Relaxed surfaces of CaZrO3 (Pnma)

Miller indices refer to the conventional cell with roughly a = 5.8 Å, b = 8.0 Å, c = 5.6 Å. A slab's termination, or an adsorbate's site, needn't be the most stable one. Unless it was free, the lattice is the bulk crystal's, which may come from another functional.

A (010) slab (8 Ca, 24 O and 8 Zr atoms), relaxed in r2SCAN+rVV10 with the first 14 atoms held:
40
Lattice="5.5616 0 0 0 5.7583 0 0 0 29.4627" pbc="T T F"
O 3.875 1.149 13.04
O 4.468 4.028 13.04
Zr 0 0 13.502
Zr 2.781 2.879 13.502
O 1.094 1.73 13.964
O 1.687 4.61 13.964
Ca 2.704 0.302 15.499
O 3.387 2.636 15.499
Ca 0.077 3.181 15.499
O 4.955 5.515 15.499
O 1.094 1.73 17.034
O 1.687 4.61 17.034
Zr 0 0 17.496
Zr 2.781 2.879 17.496
O 3.322 2.581 7.539
O 5.021 5.46 7.539
Ca 2.914 0.356 7.713
Ca 5.429 3.235 7.713
O 1.043 1.767 9.049
O 1.738 4.646 9.049
Zr 0.018 0.015 9.472
Zr 2.763 2.894 9.472
O 3.816 1.07 9.9
O 4.527 3.949 9.9
O 0.597 0.243 11.509
Ca 5.497 2.574 11.521
O 2.184 3.122 11.509
Ca 2.845 5.453 11.521
O 3.886 1.161 17.984
O 4.456 4.04 17.984
O 0.625 0.215 19.504
O 2.155 3.094 19.504
Ca 5.412 2.614 19.624
Ca 2.93 5.494 19.624
O 3.979 1.296 21.054
O 4.363 4.176 21.054
Zr 2.657 2.859 21.417
Zr 0.124 5.738 21.417
O 1.071 1.752 21.863
O 1.709 4.632 21.863

A (001) slab (8 Ca, 24 O and 8 Zr atoms), relaxed in r2SCAN+rVV10:
40
Lattice="5.7583 0 0 0 7.989 0 0 0 25.5499" pbc="T T F"
O 4.855 0.059 7.777
O 4.855 3.936 7.777
O 2.596 5.992 7.963
Ca 0.241 5.992 8.296
Ca 0.184 1.997 8.493
O 2.569 1.997 8.575
Zr 3.106 4.066 8.609
Zr 3.106 7.918 8.609
O 1.168 4.354 9.718
O 1.168 7.63 9.718
O 3.867 4.362 10.406
O 3.867 7.622 10.406
O 5.417 1.997 10.714
Zr 5.754 0.011 11.341
Zr 5.754 3.984 11.341
Ca 2.509 5.992 11.347
Ca 3.138 1.997 11.5
O 0.162 5.992 11.948
O 1.635 0.503 12.51
O 1.635 3.492 12.51
O 4.514 0.503 13.04
O 4.514 3.492 13.04
O 3.041 5.992 13.602
Ca 0.259 1.997 14.05
Zr 2.875 0.011 14.209
Zr 2.875 3.984 14.209
Ca 5.388 5.992 14.203
O 2.538 1.997 14.836
O 0.988 4.362 15.144
O 0.988 7.622 15.144
O 4.047 4.354 15.832
O 4.047 7.63 15.832
Zr 0.227 4.066 16.941
Zr 0.227 7.918 16.941
O 5.448 1.997 16.975
Ca 3.063 1.997 17.057
Ca 3.121 5.992 17.254
O 5.475 5.992 17.587
O 1.975 0.059 17.773
O 1.975 3.936 17.773

A (121) slab (16 Ca, 48 O and 16 Zr atoms), relaxed in r2SCAN+rVV10:
80
Lattice="8.0056 0 0 -0.2781 11.3065 0 0 0 25.9488" pbc="T T F"
O 7.413 9.61 7.693
O 3.893 1.827 7.796
O 4.041 7.496 7.835
O 7.84 3.631 7.965
O 2.031 5.344 8.115
Ca 2.049 2.957 8.477
Ca 5.833 2.911 8.657
Ca 6.025 8.237 8.739
O 1.904 10.77 8.747
Zr 4.104 0.208 8.84
Zr 0.097 5.381 8.79
Zr 3.886 5.834 8.818
Ca 2.179 8.492 8.807
Zr -0.213 11.098 8.78
O 6.179 0.617 8.943
O 5.995 5.621 8.992
O 0.227 7.434 9.592
O 3.772 3.882 9.806
O 4.34 9.577 9.761
O 0.813 1.621 9.973
O 3.317 6.822 10.425
O 3.882 0.991 10.649
O 0.436 4.657 10.596
O 7.565 10.216 10.551
O 6.162 2.85 11
Ca 1.911 0.023 11.432
Ca 6.056 0.201 11.423
O 5.994 7.763 11.391
Zr 0.191 2.765 11.533
Zr -0.014 8.352 11.46
Zr 4.049 8.519 11.504
O 1.988 9.016 11.519
Zr 4.147 2.902 11.577
Ca 6.343 5.46 11.639
Ca 2.226 5.471 11.917
O 2.158 2.968 12.216
O 4.416 4.673 12.626
O 7.818 1.083 12.668
O 0.444 6.74 12.665
O 4.588 10.048 12.754
O 7.559 4.056 13.195
O 4.607 1.714 13.281
O 3.698 7.364 13.284
O 7.731 9.431 13.323
O 1.984 11.136 13.733
Ca 1.916 8.633 14.032
Ca 5.805 8.644 14.31
Zr 4.229 0.032 14.416
O 2.154 5.088 14.43
Zr 0.093 5.585 14.445
Zr -0.005 11.202 14.372
Ca 6.369 2.597 14.525
Ca 2.509 2.775 14.517
Zr 4.156 5.752 14.488
O 6.153 6.342 14.558
O 5.985 11.254 14.949
O 0.538 1.807 15.3
O 4.583 3.888 15.398
O 3.706 9.448 15.353
O 0.825 7.282 15.523
O 3.607 1.176 15.976
O 0.37 10.222 16.143
O 7.808 4.527 16.187
O 3.915 6.67 16.356
O 6.246 2.181 17.006
O 6.153 8.483 16.957
Zr 0.316 2.59 17.109
Ca 1.963 5.612 17.141
Zr 0.256 8.27 17.131
Zr 4.355 3.006 17.169
O 2.238 3.334 17.202
Ca 6.122 5.867 17.21
Zr 4.045 8.723 17.159
Ca 6.314 11.193 17.292
Ca 2.093 11.147 17.472
O 2.111 8.76 17.833
O 4.308 10.473 17.984
O 0.101 6.608 18.113
O 0.527 0.971 18.153
O 4.734 4.494 18.256

A (101) slab (12 Ca, 36 O and 12 Zr atoms), relaxed in r2SCAN+rVV10 with the first 20 atoms held:
60
Lattice="7.989 0 0 0 8.0056 0 0 0 25.8911" pbc="T T F"
Ca 5.992 5.82 11.51
Ca 5.992 1.924 11.621
O 4.456 4.071 11.786
O 7.527 4.071 11.786
O 0.462 7.243 11.764
O 3.533 7.243 11.764
Ca 1.997 1.383 11.929
Ca 1.997 5.493 12.04
O 1.997 3.339 13.17
O 4.456 1.587 13.36
O 7.527 1.587 13.36
O 5.992 6.992 13.508
Zr 0 3.586 13.775
Zr 3.995 3.586 13.775
Zr 0 7.588 13.775
Zr 3.995 7.588 13.775
O 1.997 0.179 14.043
O 0.462 5.584 14.191
O 3.533 5.584 14.191
O 5.992 3.832 14.381
Ca 5.992 1.749 7.744
O 4.494 0.107 7.779
O 7.489 0.107 7.779
O 0.469 3.459 7.791
O 3.526 3.459 7.791
Ca 5.992 6.384 7.8
Ca 1.997 5.262 8.007
Ca 1.997 1.73 8.087
O 1.997 7.405 9.044
O 4.478 5.721 9.363
O 7.506 5.721 9.363
O 5.992 3.08 9.536
Zr 0.044 7.722 9.73
Zr 3.951 7.722 9.73
Zr 4.008 3.713 9.75
Zr 7.976 3.713 9.75
O 0.514 1.707 10.134
O 3.48 1.707 10.134
O 1.997 4.324 10.058
O 5.992 7.991 10.284
Ca 5.992 1.747 15.562
Ca 5.992 5.688 15.737
O 0.415 3.029 15.756
O 3.58 3.029 15.756
O 4.479 7.945 15.806
O 7.504 7.945 15.806
Ca 1.997 5.416 16.081
Ca 1.997 1.326 16.156
O 4.189 5.489 17.246
O 7.794 5.489 17.246
O 5.992 3.211 17.435
O 1.997 7.299 17.384
Zr 0.039 3.43 17.666
Zr 3.955 3.43 17.666
Zr 4.101 7.529 17.723
Zr 7.882 7.529 17.723
O 1.997 3.913 18.012
O 0.348 1.471 18.071
O 3.647 1.471 18.071
O 5.992 7.495 18.405

A (100) slab (8 Ca, 24 O and 8 Zr atoms), relaxed in r2SCAN+rVV10:
40
Lattice="5.5616 0 0 0 7.989 0 0 0 25.9548" pbc="T T F"
O 1.849 4.131 7.796
O 1.849 7.853 7.796
O 4.998 5.992 8.287
Ca 2.639 1.997 8.451
Zr 0.155 4.099 8.726
Zr 0.155 7.884 8.726
O 0.315 1.997 8.764
Ca 2.822 5.992 8.764
O 3.849 0.425 9.78
O 3.849 3.569 9.78
O 1 4.44 10.479
O 1 7.543 10.479
Ca 5.438 1.997 11.203
O 3.382 5.992 11.261
Zr 2.822 4.006 11.496
Zr 2.822 7.978 11.496
O 2.163 1.997 11.683
Ca 0.065 5.992 11.95
O 4.44 0.459 12.692
O 4.44 3.535 12.692
O 1.659 4.454 13.263
O 1.659 7.53 13.263
Ca 2.846 1.997 14.005
O 4.944 5.992 14.271
Zr 0.041 0.011 14.459
Zr 0.041 3.983 14.459
O 0.601 1.997 14.694
Ca 2.658 5.992 14.752
O 3.781 0.446 15.476
O 3.781 3.549 15.476
O 1.068 4.42 16.175
O 1.068 7.564 16.175
Zr 2.936 0.105 17.228
Ca 0.041 1.997 17.19
Zr 2.936 3.89 17.228
O 3.095 5.992 17.191
Ca 5.42 5.992 17.504
O 2.217 1.997 17.668
O 4.63 0.136 18.159
O 4.63 3.858 18.159

A (010) slab (8 Ca, 24 O and 8 Zr atoms), relaxed in r2SCAN+rVV10:
40
Lattice="5.5616 0 0 0 5.7583 0 0 0 30.9981" pbc="T T F"
O 4.893 5.593 7.495
Ca 2.816 0.282 7.709
O 1.377 1.597 8.893
O 1.824 4.591 9
Zr 0.026 5.665 9.284
Zr 2.708 2.892 9.687
O 3.984 1.24 9.836
O 4.406 4.091 10.053
Ca 2.912 5.513 11.442
O 0.637 0.257 11.48
Ca 5.41 2.538 11.482
O 2.099 3.107 11.53
O 3.907 1.189 12.984
O 4.453 4.035 13.036
Zr 0.038 5.754 13.42
Zr 2.801 2.886 13.578
O 1.128 1.703 13.993
O 1.68 4.593 13.976
Ca 2.691 0.299 15.508
O 3.399 2.636 15.518
Ca 0.09 3.179 15.49
O 4.944 5.515 15.48
O 1.1 1.713 17.022
O 1.653 4.582 17.005
Zr 5.542 0.007 17.42
Zr 2.743 2.875 17.579
O 3.889 1.156 17.962
O 4.436 4.068 18.014
O 0.681 0.228 19.468
O 2.144 3.137 19.518
Ca 2.933 5.417 19.516
Ca 5.431 2.634 19.556
O 3.936 1.212 20.945
O 4.358 4.119 21.162
Zr 0.073 0.012 21.311
Zr 2.755 2.786 21.714
O 0.957 1.712 21.998
O 1.404 4.476 22.105
Ca 5.527 3.161 23.289
O 3.449 2.714 23.503

A (010) slab (12 Ca, 36 O and 12 Zr atoms), relaxed in r2SCAN+rVV10 with the first 26 atoms held:
60
Lattice="5.5616 0 0 0 5.7583 0 0 0 37.4518" pbc="T T F"
O 1.094 1.73 13.964
O 1.687 4.61 13.964
Ca 2.704 0.302 15.499
O 3.387 2.636 15.499
Ca 0.077 3.181 15.499
O 4.955 5.515 15.499
O 1.094 1.73 17.034
O 1.687 4.61 17.034
Zr 0 0 17.496
Zr 2.781 2.879 17.496
O 3.875 1.149 17.958
O 4.468 4.028 17.958
O 0.607 0.243 19.494
Ca 5.485 2.578 19.494
O 2.174 3.123 19.494
Ca 2.858 5.457 19.494
O 3.875 1.149 21.029
O 4.468 4.028 21.029
Zr 0 0 21.491
Zr 2.781 2.879 21.491
O 1.094 1.73 21.953
O 1.687 4.61 21.953
Ca 2.704 0.302 23.488
O 3.387 2.636 23.488
Ca 0.077 3.181 23.488
O 4.955 5.515 23.488
O 3.32 2.581 7.537
O 5.022 5.46 7.537
Ca 2.913 0.354 7.711
Ca 5.429 3.234 7.711
O 1.043 1.766 9.049
O 1.738 4.645 9.049
Zr 0.018 0.013 9.471
Zr 2.762 2.892 9.471
O 3.815 1.069 9.898
O 4.528 3.948 9.898
O 0.597 0.243 11.508
Ca 5.497 2.573 11.517
O 2.184 3.122 11.508
Ca 2.845 5.452 11.517
O 3.875 1.15 13.034
O 4.467 4.029 13.034
Zr 2.781 2.878 13.5
Zr 0 5.757 13.5
O 1.128 1.694 24.987
O 1.653 4.574 24.987
Zr 5.56 0.013 25.471
Zr 2.783 2.892 25.471
O 3.895 1.169 25.968
O 4.448 4.048 25.968
O 0.631 0.218 27.483
O 2.15 3.097 27.483
Ca 5.408 2.622 27.61
Ca 2.934 5.502 27.61
O 3.98 1.302 29.035
O 4.363 4.181 29.035
Zr 2.654 2.865 29.395
Zr 0.126 5.744 29.395
O 1.069 1.759 29.842
O 1.712 4.638 29.842

A (001) slab (12 Ca, 36 O and 12 Zr atoms), relaxed in r2SCAN+rVV10 with the first 26 atoms held:
60
Lattice="5.7583 0 0 0 7.989 0 0 0 31.1116" pbc="T T F"
O 0.243 5.992 11.991
O 1.73 0.462 12.478
O 1.73 3.533 12.478
O 4.61 0.462 13.072
O 4.61 3.533 13.072
O 3.123 5.992 13.559
Ca 0.302 1.997 14.089
Zr 2.879 0 14.165
Zr 2.879 3.995 14.165
Ca 5.457 5.992 14.242
O 2.636 1.997 14.772
O 1.149 4.456 15.259
O 1.149 7.527 15.259
O 4.028 4.456 15.852
O 4.028 7.527 15.852
O 5.515 1.997 16.34
Zr 0 0 16.946
Zr 0 3.995 16.946
Ca 2.578 5.992 16.869
Ca 3.181 1.997 17.023
O 0.243 5.992 17.553
O 1.73 0.462 18.04
O 1.73 3.533 18.04
O 4.61 0.462 18.633
O 4.61 3.533 18.633
O 3.123 5.992 19.12
O 4.899 0.065 7.779
O 4.899 3.93 7.779
O 2.646 5.992 7.965
Ca 0.288 5.992 8.294
Ca 0.232 1.997 8.52
O 2.618 1.997 8.594
Zr 3.152 4.066 8.611
Zr 3.152 7.917 8.611
O 1.212 4.36 9.719
O 1.212 7.624 9.719
O 3.926 4.361 10.406
O 3.926 7.622 10.406
O 5.48 1.997 10.75
Ca 2.555 5.992 11.334
Zr 0.039 4 11.357
Zr 0.039 7.983 11.357
Ca 3.208 1.997 11.498
Ca 0.329 1.997 19.613
Zr 2.918 4 19.755
Ca 5.434 5.992 19.778
Zr 2.918 7.983 19.755
O 2.601 1.997 20.361
O 1.047 4.361 20.706
O 1.047 7.622 20.706
O 4.091 4.36 21.392
O 4.091 7.624 21.392
O 5.497 1.997 22.517
Zr 0.273 4.066 22.5
Zr 0.273 7.917 22.5
Ca 3.111 1.997 22.591
Ca 3.167 5.992 22.818
O 5.525 5.992 23.146
O 2.02 0.065 23.332
O 2.02 3.93 23.332
